Relaxed surfaces of Ti2BO (Cmcm)

Miller indices refer to the conventional cell with roughly a = 3.1 Å, b = 17.8 Å, c = 3.0 Å. A slab's termination, or an adsorbate's site, needn't be the most stable one. Unless it was free, the lattice is the bulk crystal's, which may come from another functional.

A (010) slab (4 B, 4 O and 8 Ti atoms), relaxed in r2SCAN:
16
Lattice="4.3145 0 0 -0.1475 4.3112 0 0 0 21.4523" pbc="T T F"
O 1.558 1.614 7.366
O 3.642 3.769 7.366
Ti 3.716 1.614 7.748
Ti 1.485 3.769 7.748
Ti 1.559 1.613 9.487
Ti 3.642 3.769 9.487
B 3.716 1.614 10.221
B 1.485 3.769 10.221
B 2.674 0.536 11.232
B 0.443 2.691 11.232
Ti 0.517 0.536 11.965
Ti 2.6 2.691 11.965
Ti 2.674 0.535 13.704
Ti 0.443 2.691 13.704
O 0.517 0.536 14.086
O 2.601 2.691 14.086

A (010) slab with H added as an adsorbate (8 B, 1 H, 8 O and 16 Ti atoms), relaxed in r2SCAN with the first 16 atoms held:
33
Lattice="4.167 4.3112 0 -4.4621 4.3112 0 0 0 21.4523" pbc="T T F"
O 1.558 1.614 6.116
O -0.673 3.769 6.116
O 3.642 3.769 6.116
O 1.411 5.925 6.116
Ti -0.599 1.614 6.499
Ti -2.83 3.769 6.499
Ti 1.485 3.769 6.499
Ti -0.746 5.925 6.499
Ti 1.558 1.614 8.237
Ti -0.673 3.769 8.237
Ti 3.642 3.769 8.237
Ti 1.411 5.925 8.237
B -0.599 1.614 8.971
B -2.83 3.769 8.971
B 1.485 3.769 8.971
B -0.746 5.925 8.971
B 0.443 2.691 9.984
B -1.788 4.847 9.957
B 2.526 4.847 9.987
B 0.295 7.003 9.988
Ti -1.714 2.697 10.714
Ti -3.94 4.847 10.714
Ti 0.364 4.847 10.714
Ti -1.862 6.997 10.714
Ti 0.443 2.691 12.471
Ti 2.526 4.847 12.464
Ti 0.295 7.003 12.476
Ti -1.788 4.847 12.664
O 0.472 0.542 12.793
O -1.707 2.644 12.794
O 2.593 2.738 12.794
O 0.414 4.841 12.793
H -1.788 4.847 14.41

A (010) slab with H added as an adsorbate (8 B, 1 H, 8 O and 16 Ti atoms), relaxed in r2SCAN with the first 16 atoms held:
33
Lattice="4.167 4.3112 0 -4.4621 4.3112 0 0 0 21.4523" pbc="T T F"
O 1.558 1.614 6.116
O -0.673 3.769 6.116
O 3.642 3.769 6.116
O 1.411 5.925 6.116
Ti -0.599 1.614 6.499
Ti -2.83 3.769 6.499
Ti 1.485 3.769 6.499
Ti -0.746 5.925 6.499
Ti 1.559 1.613 8.237
Ti -0.672 3.769 8.237
Ti 3.642 3.769 8.237
Ti 1.411 5.925 8.237
B -0.599 1.614 8.971
B -2.83 3.769 8.971
B 1.485 3.769 8.971
B -0.746 5.925 8.971
B 0.444 2.692 9.989
B 2.526 4.846 9.989
B -1.784 4.851 9.978
B 0.292 6.999 9.978
Ti -1.721 2.698 10.685
Ti -3.938 4.84 10.685
Ti 0.364 4.852 10.725
Ti -1.856 6.998 10.725
Ti 0.457 2.705 12.438
Ti 2.513 4.833 12.438
Ti -1.863 4.769 12.611
Ti 0.371 7.08 12.611
O 0.382 0.666 12.699
O -1.579 2.561 12.699
O 2.573 2.718 12.828
O 0.397 4.821 12.828
H -2.83 3.769 14.106

A (010) slab (8 B, 8 O and 16 Ti atoms), relaxed in HSE06+D4 with the first 16 atoms held:
32
Lattice="4.167 4.3112 0 -4.4621 4.3112 0 0 0 21.4523" pbc="T T F"
O 1.558 1.614 6.116
O -0.673 3.769 6.116
O 3.642 3.769 6.116
O 1.411 5.925 6.116
Ti -0.599 1.614 6.499
Ti -2.83 3.769 6.499
Ti 1.485 3.769 6.499
Ti -0.746 5.925 6.499
Ti 1.559 1.613 8.237
Ti -0.672 3.769 8.237
Ti 3.642 3.769 8.237
Ti 1.411 5.925 8.237
B -0.599 1.614 8.971
B -2.83 3.769 8.971
B 1.485 3.769 8.971
B -0.746 5.925 8.971
B 0.443 2.691 9.981
B -1.788 4.847 9.981
B 2.527 4.847 9.981
B 0.296 7.002 9.981
Ti 0.517 0.536 10.693
Ti -1.714 2.691 10.693
Ti 2.6 2.691 10.693
Ti 0.369 4.847 10.693
Ti 0.443 2.691 12.397
Ti -1.788 4.847 12.397
Ti 2.527 4.847 12.397
Ti 0.296 7.002 12.397
O 0.517 0.536 12.784
O -1.714 2.691 12.784
O 2.601 2.691 12.784
O 0.37 4.847 12.784

A (010) slab with H added as an adsorbate (8 B, 1 H, 8 O and 16 Ti atoms), relaxed in HSE06+D4 with the first 16 atoms held:
33
Lattice="4.167 4.3112 0 -4.4621 4.3112 0 0 0 21.4523" pbc="T T F"
O 1.558 1.614 6.116
O -0.673 3.769 6.116
O 3.642 3.769 6.116
O 1.411 5.925 6.116
Ti -0.599 1.614 6.499
Ti -2.83 3.769 6.499
Ti 1.485 3.769 6.499
Ti -0.746 5.925 6.499
Ti 1.558 1.614 8.237
Ti -0.673 3.769 8.237
Ti 3.642 3.769 8.237
Ti 1.411 5.925 8.237
B -0.599 1.614 8.971
B -2.83 3.769 8.971
B 1.485 3.769 8.971
B -0.746 5.925 8.971
B 0.443 2.691 9.981
B -1.788 4.847 9.963
B 2.526 4.847 9.986
B 0.295 7.003 9.983
Ti 0.52 0.537 10.693
Ti -1.713 2.695 10.693
Ti 2.599 2.688 10.693
Ti 0.366 4.845 10.693
Ti 0.443 2.691 12.412
Ti 2.526 4.847 12.407
Ti 0.295 7.003 12.414
Ti -1.788 4.847 12.585
O 0.469 0.541 12.746
O -1.707 2.642 12.746
O 2.593 2.741 12.746
O 0.417 4.841 12.746
H -1.788 4.847 14.319
